Relaxed point defects in ZnCdSb2 (P212121)

Each is one defect in a periodic cell, named by the atoms that it adds and removes. Nearby atoms may have rearranged, and its site needn't be the most stable one. Unless it was free, the lattice is the bulk crystal's, which may come from another functional.

One interstitial Sb atom (Cd12Sb25Zn12, charge -3), loosely relaxed in r2SCAN+rVV10:
49
Lattice="6.3306 8.0226 0 6.3306 0 8.3169 6.3306 -8.0226 -8.3169" pbc="T T T"
Sb 7.219 -7.297 -7.333
Cd 9.427 -1.461 -5.721
Cd 9.298 -4.902 -5.417
Sb 11.915 -3.272 -5.346
Zn 12.948 -0.754 -4.972
Sb 11.191 0.931 -3.854
Sb 7.028 -4.916 -3.737
Zn 3.443 -3.287 -3.339
Zn 9.795 -3.178 -3.277
Sb 15.06 -0.962 -3.252
Sb 8.489 -0.733 -3.005
Cd 5.971 1.036 -2.891
Cd 6.713 -2.826 -1.9
Cd 14.364 1.358 -1.685
Cd 6.523 5.07 -1.29
Sb 10.208 -4.832 -1.174
Cd 12.515 -2.966 -1.228
Sb 10.308 3.285 -1.132
Sb 11.619 -0.349 -1.011
Zn 2.87 0.672 -0.996
Zn 9.084 0.926 -0.933
Sb 5.318 -0.674 -0.739
Zn 15.493 -0.855 -0.3
Sb 8.392 -3.296 0.364
Sb 14.874 -3.409 0.516
Zn 12.395 3.268 0.697
Sb 8.545 4.58 0.664
Zn 6.039 3.155 0.846
Zn 12.309 -4.859 0.881
Sb 7.139 0.717 0.965
Sb 13.427 0.702 0.967
Cd 9.854 -1.06 1.085
Cd 3.337 -0.977 1.299
Sb 16.708 1.139 1.735
Cd 15.15 3.155 2.656
Cd 9.239 2.958 2.828
Sb 11.586 -3.209 2.918
Sb 11.789 4.736 3.017
Zn 6.628 -0.818 3.138
Zn 12.989 -0.951 3.258
Sb 10.483 0.524 3.299
Sb 4.161 0.599 3.463
Sb 13.549 3.47 4.868
Sb 7.354 3.626 4.907
Sb 8.658 -0.79 5.036
Zn 10.019 4.745 5.075
Cd 6.294 1.102 5.34
Sb 10.406 3.131 7.191
Sb 11.769 7.51 7.435

Cd in place of one Sb atom (Cd13Sb23Zn12, charge +1), relaxed in r2SCAN+rVV10:
48
Lattice="6.3306 8.0226 0 6.3306 0 8.3169 6.3306 -8.0226 -8.3169" pbc="T T T"
Sb 7.174 -7.233 -7.35
Cd 9.793 -0.977 -6.857
Cd 9.238 -5.034 -5.553
Sb 5.458 -3.253 -5.184
Sb 11.805 -3.288 -5.17
Zn 13.066 -0.899 -5.219
Sb 10.657 0.646 -4.668
Sb 7.383 -4.358 -3.409
Zn 3.528 -3.315 -3.283
Zn 9.923 -3.242 -3.188
Sb 15.046 -0.86 -3.166
Sb 8.791 -0.808 -3.131
Cd 6.388 0.966 -2.965
Cd 12.895 1.065 -2.927
Cd 12.551 -2.72 -1.366
Cd 6.386 -3.011 -1.154
Sb 10.341 3.098 -1.054
Cd 6.347 5.007 -1.134
Sb 10.348 -4.78 -0.966
Zn 2.736 0.791 -1.038
Zn 15.47 0.786 -0.967
Zn 8.991 0.72 -0.926
Sb 5.268 -0.502 -0.828
Sb 17.969 -0.487 -0.737
Cd 11.678 -0.214 -0.531
Sb 14.724 -3.291 0.646
Sb 8.554 -3.432 0.72
Sb 8.53 4.452 0.66
Zn 12.36 -4.778 0.957
Sb 7.066 0.766 0.966
Zn 5.894 3.16 1.01
Zn 12.238 3.173 1.023
Sb 13.723 0.947 1.104
Cd 3.298 -1.088 1.22
Cd 9.647 -1.004 1.311
Cd 15.453 2.815 2.818
Cd 9.142 2.921 2.897
Zn 13.113 -0.917 3.028
Zn 6.691 -0.913 3.093
Sb 11.778 4.723 3.186
Sb 4.127 0.52 3.384
Sb 10.576 0.608 3.404
Sb 8.746 -0.8 5.045
Sb 7.266 3.511 4.976
Sb 13.644 3.569 4.964
Zn 9.833 4.677 5.11
Cd 6.257 0.942 5.322
Sb 10.208 3.248 7.363

Cd in place of one Sb atom (Cd13Sb23Zn12, charge -1), relaxed in r2SCAN+rVV10:
48
Lattice="6.3306 8.0226 0 6.3306 0 8.3169 6.3306 -8.0226 -8.3169" pbc="T T T"
Sb 7.183 -7.283 -7.408
Cd 9.815 -1.038 -6.954
Cd 9.289 -4.94 -5.54
Sb 5.426 -3.333 -5.196
Sb 11.828 -3.235 -5.18
Zn 13.04 -0.817 -5.211
Sb 10.54 0.608 -4.814
Sb 7.415 -4.325 -3.403
Zn 3.487 -3.398 -3.285
Zn 9.946 -3.2 -3.185
Sb 15.005 -0.766 -3.162
Sb 8.762 -0.787 -3.11
Cd 6.228 0.918 -3.064
Cd 12.742 1.162 -3.105
Cd 6.338 -3.064 -1.097
Cd 12.359 -2.598 -1.145
Sb 10.38 2.954 -1.062
Cd 6.36 4.964 -1.136
Zn 2.805 0.743 -1.04
Sb 10.283 -4.762 -0.908
Zn 15.436 0.784 -0.927
Sb 5.295 -0.501 -0.801
Cd 11.791 0.139 -0.809
Zn 9.012 0.535 -0.769
Sb 14.703 -3.324 0.605
Sb 8.571 4.465 0.631
Sb 8.546 -3.25 0.756
Zn 12.356 -4.858 0.959
Sb 7.101 0.696 1.045
Zn 5.988 3.126 1.048
Zn 12.237 3.146 1.064
Cd 10.494 -1.258 1.188
Sb 13.7 0.917 1.18
Cd 3.325 -1.071 1.265
Cd 15.358 2.838 2.745
Cd 9.008 2.914 2.921
Zn 13.046 -0.933 3.017
Zn 6.675 -0.967 3.116
Sb 11.717 4.707 3.212
Sb 4.108 0.593 3.395
Sb 10.414 0.569 3.401
Sb 13.596 3.485 4.951
Sb 8.675 -0.869 5.099
Sb 7.212 3.618 5.079
Zn 9.756 4.729 5.106
Cd 6.251 1.01 5.276
Sb 10.209 3.236 7.336
Sb 11.646 7.517 7.497

Cd in place of one Sb atom (Cd13Sb23Zn12, charge -3), relaxed in r2SCAN+rVV10:
48
Lattice="6.3306 8.0226 0 6.3306 0 8.3169 6.3306 -8.0226 -8.3169" pbc="T T T"
Sb 7.189 -7.182 -7.349
Cd 9.371 -4.946 -5.581
Sb 11.831 -3.209 -5.189
Zn 13.058 -0.769 -5.134
Sb 10.56 0.557 -4.826
Sb 7.38 -4.439 -3.56
Zn 3.603 -3.392 -3.219
Zn 9.879 -3.256 -3.23
Sb 8.723 -0.818 -3.153
Sb 14.996 -0.713 -3.147
Cd 6.245 0.966 -2.876
Cd 12.559 1.159 -2.835
Cd 12.546 -2.634 -1.423
Cd 6.377 -3.048 -1.308
Cd 6.494 5.046 -1.155
Sb 10.437 2.897 -1.081
Sb 10.287 -4.773 -1.009
Zn 2.847 0.789 -0.958
Zn 15.354 0.853 -0.908
Zn 9.112 0.529 -0.809
Sb 5.276 -0.544 -0.689
Sb 18.026 -0.488 -0.743
Cd 11.696 -0.189 -0.617
Sb 14.783 -3.383 0.59
Sb 8.622 4.493 0.65
Sb 8.471 -3.404 0.697
Zn 12.343 -4.724 0.823
Zn 6.044 3.208 0.994
Zn 12.285 3.161 0.973
Sb 7.124 0.731 1.05
Sb 13.612 0.851 1.212
Cd 9.906 -1.084 1.258
Cd 16.051 -0.987 1.298
Cd 3.226 -1.034 1.383
Cd 15.38 2.793 2.766
Cd 9.171 2.864 2.864
Sb 11.761 -3.262 3.034
Zn 6.695 -0.909 3.186
Zn 13.074 -0.916 3.155
Sb 11.771 4.707 3.171
Sb 10.469 0.506 3.528
Sb 4.16 0.613 3.459
Sb 13.627 3.491 4.941
Sb 7.303 3.558 4.924
Zn 9.794 4.812 5.078
Sb 8.667 -0.878 5.207
Cd 6.264 1.028 5.368
Sb 10.31 3.273 7.261

Cd in place of one Sb atom (Cd13Sb23Zn12, charge -2, atomic moments summing to 0.5 μB), relaxed in r2SCAN+rVV10:
48
Lattice="6.3306 8.0226 0 6.3306 0 8.3169 6.3306 -8.0226 -8.3169" pbc="T T T"
Sb 7.188 -7.209 -7.353
Cd 9.346 -4.948 -5.58
Sb 5.435 -3.262 -5.244
Sb 11.838 -3.218 -5.194
Zn 13.078 -0.798 -5.16
Sb 10.576 0.559 -4.807
Sb 7.381 -4.433 -3.517
Zn 3.569 -3.375 -3.238
Zn 9.894 -3.238 -3.226
Sb 15.022 -0.744 -3.156
Sb 8.726 -0.81 -3.144
Cd 6.257 0.971 -2.919
Cd 12.639 1.112 -2.872
Cd 12.512 -2.647 -1.379
Cd 6.374 -3.033 -1.276
Cd 6.448 5.034 -1.17
Sb 10.444 2.91 -1.094
Sb 10.305 -4.762 -0.984
Zn 2.823 0.773 -0.964
Zn 15.386 0.832 -0.923
Sb 18.005 -0.484 -0.756
Zn 9.057 0.539 -0.811
Sb 5.291 -0.519 -0.723
Cd 11.695 -0.142 -0.628
Sb 14.742 -3.344 0.586
Sb 8.609 4.461 0.622
Sb 8.484 -3.388 0.708
Zn 12.337 -4.757 0.891
Zn 6.031 3.2 0.997
Zn 12.271 3.177 0.988
Sb 7.117 0.729 1.058
Sb 13.639 0.887 1.186
Cd 3.265 -1.066 1.339
Cd 9.944 -1.091 1.276
Cd 16.07 -0.988 1.325
Cd 15.421 2.804 2.768
Cd 9.146 2.89 2.872
Zn 13.057 -0.898 3.108
Zn 6.698 -0.924 3.174
Sb 11.765 4.712 3.181
Sb 4.153 0.6 3.428
Sb 10.459 0.541 3.521
Sb 13.639 3.503 4.934
Sb 7.289 3.566 4.956
Zn 9.804 4.77 5.103
Sb 8.671 -0.867 5.194
Cd 6.252 1.024 5.347
Sb 10.278 3.254 7.308

Zn in place of one Sb atom (Cd12Sb23Zn13, charge +1), relaxed in r2SCAN+rVV10:
48
Lattice="6.3306 8.0226 0 6.3306 0 8.3169 6.3306 -8.0226 -8.3169" pbc="T T T"
Sb 7.17 -7.229 -7.373
Cd 9.822 -0.98 -6.87
Cd 9.182 -5.01 -5.604
Sb 5.435 -3.291 -5.154
Sb 11.79 -3.293 -5.187
Zn 13.063 -0.889 -5.235
Sb 10.664 0.627 -4.656
Sb 7.351 -4.468 -3.397
Zn 3.493 -3.304 -3.252
Zn 9.863 -3.272 -3.236
Sb 15.078 -0.847 -3.236
Sb 8.785 -0.825 -3.136
Cd 6.377 0.948 -3.015
Cd 12.842 0.945 -2.742
Cd 12.391 -2.431 -1.374
Cd 6.382 -3.018 -1.18
Cd 6.36 4.968 -1.087
Sb 10.349 -4.769 -0.984
Zn 2.747 0.798 -1.05
Zn 15.502 0.785 -1.004
Sb 10.353 3.06 -1.027
Zn 9.12 0.608 -0.875
Sb 5.298 -0.493 -0.835
Sb 17.98 -0.5 -0.773
Zn 11.657 -0.021 -0.425
Sb 14.687 -3.245 0.605
Sb 8.542 -3.453 0.732
Sb 8.558 4.435 0.689
Zn 12.37 -4.754 0.906
Sb 7.142 0.726 0.944
Sb 13.67 0.903 1.025
Zn 5.929 3.094 1.038
Zn 12.251 3.177 1.037
Cd 3.311 -1.085 1.198
Cd 9.882 -1.12 1.244
Cd 15.465 2.794 2.822
Zn 13.124 -0.952 3.036
Cd 9.085 2.919 2.964
Zn 6.673 -0.898 3.077
Sb 11.785 4.724 3.203
Sb 4.145 0.576 3.337
Sb 10.538 0.601 3.394
Sb 13.642 3.552 4.978
Sb 8.716 -0.79 5.053
Sb 7.228 3.633 5.062
Zn 9.843 4.692 5.112
Cd 6.259 1.02 5.314
Sb 10.2 3.259 7.374

Zn in place of one Sb atom (Cd12Sb23Zn13, charge -1), relaxed in r2SCAN+rVV10:
48
Lattice="6.3306 8.0226 0 6.3306 0 8.3169 6.3306 -8.0226 -8.3169" pbc="T T T"
Sb 7.195 -7.267 -7.399
Cd 9.853 -1.053 -6.939
Cd 9.241 -4.935 -5.586
Sb 5.422 -3.356 -5.181
Sb 11.813 -3.239 -5.193
Zn 13.048 -0.822 -5.213
Sb 10.544 0.618 -4.804
Sb 7.375 -4.446 -3.404
Zn 3.452 -3.392 -3.32
Zn 9.883 -3.231 -3.22
Sb 15.048 -0.757 -3.183
Sb 8.748 -0.801 -3.128
Cd 6.216 0.915 -3.083
Cd 12.689 1.003 -2.935
Cd 12.286 -2.327 -1.177
Cd 6.372 -3.073 -1.128
Sb 10.401 2.93 -1.058
Cd 6.361 4.965 -1.12
Zn 2.807 0.753 -1.042
Sb 10.322 -4.722 -0.923
Zn 15.484 0.809 -0.943
Sb 5.294 -0.516 -0.82
Zn 9.096 0.481 -0.771
Zn 11.733 0.305 -0.662
Sb 14.671 -3.282 0.566
Sb 8.59 4.448 0.628
Sb 8.567 -3.241 0.754
Zn 12.368 -4.827 0.931
Sb 7.126 0.683 0.999
Cd 10.518 -1.219 1.13
Sb 13.656 0.851 1.101
Zn 6.023 3.115 1.058
Zn 12.287 3.153 1.066
Cd 3.337 -1.074 1.261
Cd 15.305 2.795 2.71
Zn 13.045 -0.957 3.037
Cd 8.983 2.932 2.966
Zn 6.677 -0.954 3.095
Sb 11.727 4.71 3.208
Sb 4.136 0.625 3.369
Sb 10.404 0.57 3.378
Sb 13.591 3.482 4.956
Sb 8.665 -0.854 5.092
Sb 7.19 3.694 5.119
Zn 9.762 4.732 5.102
Cd 6.27 1.056 5.274
Sb 10.206 3.251 7.345
Sb 11.665 7.53 7.489

Zn in place of one Sb atom (Cd12Sb23Zn13, charge -3), relaxed in r2SCAN+rVV10:
48
Lattice="6.3306 8.0226 0 6.3306 0 8.3169 6.3306 -8.0226 -8.3169" pbc="T T T"
Zn 7.11 -7.343 -7.274
Cd 8.568 -5.577 -5.816
Zn 13.211 -0.982 -5.408
Sb 11.754 -3.29 -5.155
Sb 5.415 -3.226 -5.128
Sb 10.526 0.608 -4.869
Sb 7.287 -4.513 -3.405
Zn 9.745 -3.37 -3.358
Zn 3.485 -3.211 -3.174
Sb 8.692 -0.788 -3.209
Sb 15.111 -0.739 -3.173
Cd 12.656 0.897 -3.012
Cd 6.266 1.025 -2.892
Cd 6.344 -2.931 -1.261
Cd 6.362 5.085 -1.155
Sb 10.251 -4.802 -1.093
Zn 9.179 0.76 -0.991
Sb 10.298 3.225 -0.982
Cd 12.679 -3.156 -0.921
Zn 15.59 0.695 -0.946
Sb 11.688 -0.543 -0.771
Zn 2.507 0.901 -0.846
Sb 5.234 -0.461 -0.736
Sb 18.168 -0.362 -0.701
Sb 8.485 -3.475 0.655
Sb 8.546 4.618 0.75
Sb 14.931 -3.356 0.771
Sb 7.183 0.753 0.938
Sb 13.529 0.74 0.971
Zn 6.03 3.196 1.038
Zn 12.321 3.166 0.998
Zn 12.37 -5.109 1.22
Cd 9.693 -1.04 1.267
Cd 16.238 -0.987 1.273
Cd 3.035 -0.728 1.329
Cd 9.251 3.008 2.933
Cd 15.564 2.994 2.87
Sb 11.798 4.796 3.15
Zn 6.685 -0.793 3.166
Zn 13.027 -0.828 3.16
Sb 10.503 0.569 3.417
Sb 4.248 0.74 3.512
Sb 13.63 3.577 4.942
Sb 7.353 3.72 4.982
Sb 8.69 -0.744 5.138
Zn 9.921 4.846 5.193
Cd 6.349 1.183 5.451
Sb 10.333 3.25 7.358

Zn in place of one Sb atom (Cd12Sb23Zn13, charge -2, atomic moments summing to 0.5 μB), relaxed in r2SCAN+rVV10:
48
Lattice="6.3306 8.0226 0 6.3306 0 8.3169 6.3306 -8.0226 -8.3169" pbc="T T T"
Zn 7.115 -7.305 -7.319
Cd 8.553 -5.577 -5.779
Zn 13.211 -1.007 -5.412
Sb 11.749 -3.302 -5.161
Sb 5.438 -3.211 -5.113
Sb 10.528 0.611 -4.891
Sb 7.293 -4.492 -3.377
Zn 9.757 -3.348 -3.334
Zn 3.497 -3.208 -3.167
Sb 8.708 -0.776 -3.201
Sb 15.121 -0.752 -3.197
Cd 12.671 0.91 -3.031
Cd 6.268 1.013 -2.895
Cd 6.342 -2.948 -1.219
Cd 6.357 5.078 -1.168
Sb 10.286 -4.798 -1.045
Zn 15.584 0.714 -0.97
Zn 9.175 0.766 -0.994
Sb 3.989 3.213 -0.954
Sb 10.289 3.226 -0.971
Cd 12.703 -3.123 -0.938
Zn 2.522 0.865 -0.914
Sb 11.699 -0.532 -0.789
Sb 5.236 -0.478 -0.725
Sb 18.133 -0.382 -0.688
Sb 8.501 -3.46 0.676
Sb 8.528 4.633 0.746
Sb 14.932 -3.38 0.778
Sb 7.18 0.741 0.943
Sb 13.535 0.756 0.948
Zn 6.033 3.178 1.037
Zn 12.314 3.168 1.006
Zn 12.337 -5.085 1.214
Cd 9.704 -1.025 1.26
Cd 16.19 -1.002 1.294
Cd 3.045 -0.712 1.317
Cd 9.247 3.014 2.923
Cd 15.581 3.012 2.889
Zn 13.037 -0.813 3.146
Zn 6.65 -0.805 3.168
Sb 11.789 4.78 3.165
Sb 10.499 0.577 3.41
Sb 4.256 0.744 3.508
Sb 13.625 3.565 4.953
Sb 7.352 3.713 4.981
Sb 8.686 -0.754 5.116
Zn 9.909 4.82 5.198
Cd 6.352 1.182 5.465

Sb in place of one Cd atom (Cd11Sb25Zn12, charge +1), relaxed in r2SCAN+rVV10:
48
Lattice="6.3306 8.0226 0 6.3306 0 8.3169 6.3306 -8.0226 -8.3169" pbc="T T T"
Sb 7.07 -7.279 -7.422
Sb 9.533 -1.186 -6.62
Cd 9.315 -5.16 -5.526
Sb 11.776 -3.27 -5.232
Sb 5.511 -3.238 -5.222
Zn 12.982 -0.818 -5.132
Sb 10.715 0.807 -4.615
Sb 7.439 -4.338 -3.467
Zn 3.601 -3.292 -3.231
Zn 9.897 -3.163 -3.244
Sb 14.979 -0.883 -3.201
Sb 8.827 -0.675 -3.093
Cd 6.303 1.039 -2.917
Cd 12.781 1.234 -2.676
Cd 12.747 -2.976 -1.276
Cd 6.406 -2.928 -1.287
Cd 6.36 4.985 -1.231
Zn 15.453 0.837 -1.119
Sb 10.295 -4.755 -1.037
Zn 2.699 0.691 -1.025
Sb 10.328 3.235 -0.967
Zn 9.154 0.828 -0.854
Sb 5.337 -0.474 -0.731
Sb 11.757 -0.481 -0.693
Sb 17.73 -0.664 -0.565
Sb 14.861 -3.67 0.55
Sb 8.512 -3.403 0.669
Sb 8.501 4.602 0.694
Zn 12.294 -4.836 0.903
Zn 5.984 3.148 0.938
Sb 7.182 0.751 1.047
Sb 13.645 0.755 1.037
Zn 12.336 3.27 0.961
Cd 3.318 -0.967 1.29
Cd 9.792 -1.027 1.327
Cd 9.216 2.931 2.815
Cd 15.585 2.962 2.766
Zn 6.697 -0.902 3.187
Zn 13.116 -0.858 3.247
Sb 11.803 4.714 3.161
Sb 4.188 0.476 3.529
Sb 10.528 0.579 3.477
Sb 7.289 3.501 4.876
Sb 13.706 3.553 4.904
Sb 8.714 -0.858 5.115
Zn 9.852 4.718 5.091
Cd 6.274 0.963 5.535
Sb 10.331 3.047 7.155

Sb in place of one Cd atom (Cd11Sb25Zn12, charge -1), relaxed in r2SCAN+rVV10:
48
Lattice="6.3306 8.0226 0 6.3306 0 8.3169 6.3306 -8.0226 -8.3169" pbc="T T T"
Sb 7.037 -7.28 -7.459
Sb 9.69 -1.366 -6.618
Cd 9.279 -5.18 -5.537
Sb 5.54 -3.213 -5.254
Sb 11.635 -3.175 -5.323
Zn 13.055 -0.845 -5.145
Sb 10.709 0.783 -4.688
Sb 7.421 -4.324 -3.451
Zn 9.893 -3.152 -3.263
Zn 3.623 -3.284 -3.244
Sb 14.975 -0.864 -3.171
Sb 8.833 -0.651 -3.101
Cd 6.287 0.988 -2.971
Cd 12.726 1.231 -2.714
Cd 12.764 -2.947 -1.352
Cd 6.357 -2.931 -1.258
Cd 6.407 5.063 -1.254
Sb 10.29 -4.701 -1.058
Zn 2.668 0.732 -1.064
Zn 15.385 0.896 -1.052
Sb 10.28 3.283 -0.973
Zn 9.158 0.845 -0.852
Sb 5.33 -0.451 -0.721
Sb 11.744 -0.452 -0.688
Sb 17.632 -0.66 -0.573
Sb 14.834 -3.72 0.52
Sb 8.462 -3.41 0.676
Sb 8.477 4.671 0.724
Zn 12.278 -4.816 0.872
Zn 5.92 3.177 0.912
Sb 13.562 0.887 1.032
Zn 12.242 3.21 1.005
Sb 7.176 0.779 1.057
Cd 9.758 -1.054 1.284
Cd 3.324 -0.882 1.358
Cd 9.195 2.905 2.807
Cd 15.564 2.97 2.781
Zn 13.291 -0.87 3.107
Zn 6.673 -0.882 3.213
Sb 11.755 4.737 3.169
Sb 10.528 0.539 3.43
Sb 4.231 0.537 3.632
Sb 7.259 3.473 4.836
Sb 13.662 3.537 4.894
Sb 8.728 -0.879 5.113
Zn 9.753 4.668 5.056
Cd 6.363 0.977 5.664
Sb 10.352 3.058 7.149

Sb in place of one Cd atom (Cd11Sb25Zn12, charge -3), loosely relaxed in r2SCAN+rVV10:
48
Lattice="6.3306 8.0226 0 6.3306 0 8.3169 6.3306 -8.0226 -8.3169" pbc="T T T"
Sb 7.092 -7.33 -7.396
Sb 9.58 -1.377 -6.859
Cd 9.232 -5.078 -5.505
Zn 7.366 -1.236 -5.35
Sb 11.716 -3.169 -5.329
Sb 5.5 -3.227 -5.238
Zn 12.987 -0.78 -5.11
Sb 10.683 0.73 -4.665
Sb 7.387 -4.325 -3.393
Zn 3.47 -3.252 -3.329
Zn 9.933 -3.222 -3.205
Cd 6.34 0.752 -3.178
Sb 14.961 -0.735 -3.115
Sb 8.908 -0.703 -3.008
Cd 12.638 1.24 -2.682
Cd 6.699 5.225 -1.426
Cd 12.593 -3.053 -1.228
Cd 6.327 -2.961 -1.149
Sb 10.246 3.306 -1.05
Sb 10.235 -4.952 -1.01
Zn 2.752 0.827 -1.048
Sb 5.381 -0.421 -0.758
Zn 9.253 0.79 -0.799
Sb 11.79 -0.453 -0.591
Zn 15.345 0.507 -0.571
Sb 14.789 -3.75 0.504
Sb 8.479 -3.484 0.666
Sb 8.507 4.656 0.725
Zn 5.999 3.275 0.827
Zn 12.197 -4.929 0.959
Sb 7.204 0.826 1.013
Zn 11.988 3.237 1.092
Cd 9.759 -1.145 1.325
Cd 3.369 -0.882 1.251
Sb 13.325 1 1.323
Cd 15.511 2.882 2.794
Cd 9.243 2.953 2.862
Zn 6.678 -0.755 3.192
Sb 11.75 4.855 3.217
Sb 10.5 0.565 3.378
Sb 4.152 0.584 3.509
Sb 13.589 3.419 4.838
Sb 7.28 3.666 4.819
Sb 8.613 -0.774 5.145
Zn 9.776 4.843 5.104
Cd 6.32 1.163 5.443
Sb 10.4 3.164 7.124
Sb 11.604 7.508 7.393

Sb in place of one Cd atom (Cd11Sb25Zn12, charge -2, atomic moments summing to 0.5 μB), loosely relaxed in r2SCAN+rVV10:
48
Lattice="6.3306 8.0226 0 6.3306 0 8.3169 6.3306 -8.0226 -8.3169" pbc="T T T"
Sb 7.109 -7.322 -7.404
Sb 9.496 -1.242 -6.858
Cd 9.234 -5.091 -5.498
Sb 11.707 -3.197 -5.298
Zn 7.269 -1.164 -5.278
Sb 5.482 -3.225 -5.246
Zn 12.982 -0.799 -5.123
Sb 10.696 0.734 -4.641
Sb 7.374 -4.319 -3.416
Zn 3.47 -3.25 -3.32
Zn 9.916 -3.232 -3.191
Sb 14.968 -0.771 -3.135
Cd 6.326 0.781 -3.139
Sb 8.898 -0.708 -3.013
Cd 12.691 1.237 -2.669
Cd 6.707 5.193 -1.419
Cd 6.333 -2.963 -1.166
Cd 12.622 -3.044 -1.217
Zn 2.761 0.816 -1.054
Sb 10.248 3.302 -1.05
Sb 10.238 -4.939 -1.015
Sb 5.38 -0.431 -0.75
Zn 9.242 0.801 -0.802
Zn 15.32 0.559 -0.661
Sb 11.758 -0.461 -0.624
Sb 14.837 -3.704 0.521
Sb 8.475 -3.492 0.663
Sb 8.517 4.647 0.737
Zn 6.006 3.273 0.842
Zn 12.231 -4.916 0.957
Sb 7.205 0.829 1.012
Zn 11.999 3.282 1.076
Cd 9.737 -1.141 1.322
Cd 3.367 -0.896 1.251
Sb 13.306 0.987 1.268
Cd 15.517 2.863 2.769
Cd 9.267 2.95 2.862
Zn 6.691 -0.759 3.191
Sb 11.776 4.849 3.223
Sb 10.528 0.553 3.369
Sb 4.151 0.564 3.509
Sb 13.622 3.412 4.836
Sb 7.273 3.63 4.828
Sb 8.627 -0.771 5.134
Zn 9.798 4.822 5.098
Cd 6.287 1.118 5.451
Sb 10.396 3.159 7.127
Sb 11.606 7.452 7.45

Sb in place of one Zn atom (Cd12Sb25Zn11, charge +1), relaxed in r2SCAN+rVV10:
48
Lattice="6.3306 8.0226 0 6.3306 0 8.3169 6.3306 -8.0226 -8.3169" pbc="T T T"
Sb 7.115 -7.157 -7.399
Cd 9.724 -1.13 -6.885
Cd 9.27 -5.107 -5.397
Zn 12.979 -0.955 -5.417
Sb 11.737 -3.359 -5.194
Sb 5.471 -3.246 -5.096
Sb 10.494 0.584 -4.861
Sb 14.886 -1.083 -3.504
Sb 7.325 -4.508 -3.374
Zn 9.803 -3.182 -3.258
Zn 3.553 -3.218 -3.148
Sb 8.7 -0.739 -3.129
Cd 12.63 0.949 -3.008
Cd 6.265 1.112 -2.873
Cd 6.417 -2.971 -1.215
Cd 12.921 -2.819 -1.24
Cd 6.314 4.937 -1.237
Sb 15.442 0.985 -1.106
Zn 2.701 0.764 -1.038
Sb 10.292 3.237 -0.975
Sb 10.381 -4.405 -0.924
Zn 9.152 0.793 -0.936
Sb 5.31 -0.484 -0.788
Sb 17.924 -0.498 -0.738
Sb 11.748 -0.385 -0.697
Sb 14.853 -3.495 0.739
Sb 8.443 4.597 0.671
Sb 8.465 -3.297 0.809
Zn 12.309 -4.704 0.99
Sb 7.156 0.74 0.98
Zn 5.926 3.099 0.993
Zn 12.259 3.226 0.997
Cd 3.342 -1.025 1.232
Sb 13.518 0.833 1.192
Cd 9.797 -0.925 1.333
Cd 9.149 3.005 2.845
Cd 15.65 3.004 2.829
Zn 6.68 -0.88 3.102
Sb 11.808 4.738 3.149
Zn 12.99 -0.847 3.304
Sb 4.136 0.48 3.42
Sb 10.514 0.67 3.498
Sb 7.23 3.492 4.944
Sb 13.706 3.575 4.889
Sb 8.68 -0.799 5.092
Zn 9.897 4.666 5.083
Cd 6.217 0.956 5.344
Sb 10.265 3.178 7.298

Sb in place of one Zn atom (Cd12Sb25Zn11, charge -1), relaxed in r2SCAN+rVV10:
48
Lattice="6.3306 8.0226 0 6.3306 0 8.3169 6.3306 -8.0226 -8.3169" pbc="T T T"
Sb 7.147 -7.249 -7.419
Cd 9.257 -5.087 -5.407
Zn 12.975 -0.964 -5.359
Sb 11.783 -3.383 -5.2
Sb 5.452 -3.256 -5.178
Sb 10.539 0.412 -4.909
Sb 7.262 -4.516 -3.44
Sb 14.917 -1.03 -3.449
Zn 9.851 -3.275 -3.201
Zn 3.527 -3.185 -3.197
Sb 8.732 -0.817 -3.119
Cd 6.181 1.026 -2.871
Cd 12.564 0.988 -2.929
Cd 6.745 5.118 -1.382
Cd 6.46 -3.035 -1.199
Cd 12.873 -2.89 -1.148
Zn 2.807 0.889 -1.03
Sb 15.021 0.927 -0.983
Sb 10.305 3.244 -1.026
Sb 10.402 -4.652 -0.943
Zn 9.195 0.762 -0.945
Sb 5.373 -0.535 -0.718
Sb 11.697 -0.444 -0.62
Sb 14.945 -3.439 0.74
Sb 8.494 -3.474 0.788
Sb 8.547 4.539 0.774
Zn 6.047 3.204 0.914
Zn 12.386 -4.76 0.957
Sb 7.217 0.776 0.982
Cd 15.996 -0.899 1.076
Zn 12.065 3.267 1.07
Cd 3.307 -0.975 1.185
Cd 9.661 -1.046 1.348
Sb 13.24 0.923 1.387
Cd 15.703 2.858 2.84
Cd 9.322 2.994 2.961
Zn 6.711 -0.757 3.182
Sb 11.88 4.829 3.217
Zn 13.029 -0.918 3.345
Sb 4.117 0.499 3.405
Sb 10.506 0.545 3.479
Sb 13.731 3.424 4.827
Sb 7.302 3.561 4.953
Sb 8.585 -0.755 5.216
Zn 10.007 4.775 5.152
Cd 6.109 1.12 5.372
Sb 10.4 3.263 7.314
Sb 11.744 7.44 7.437
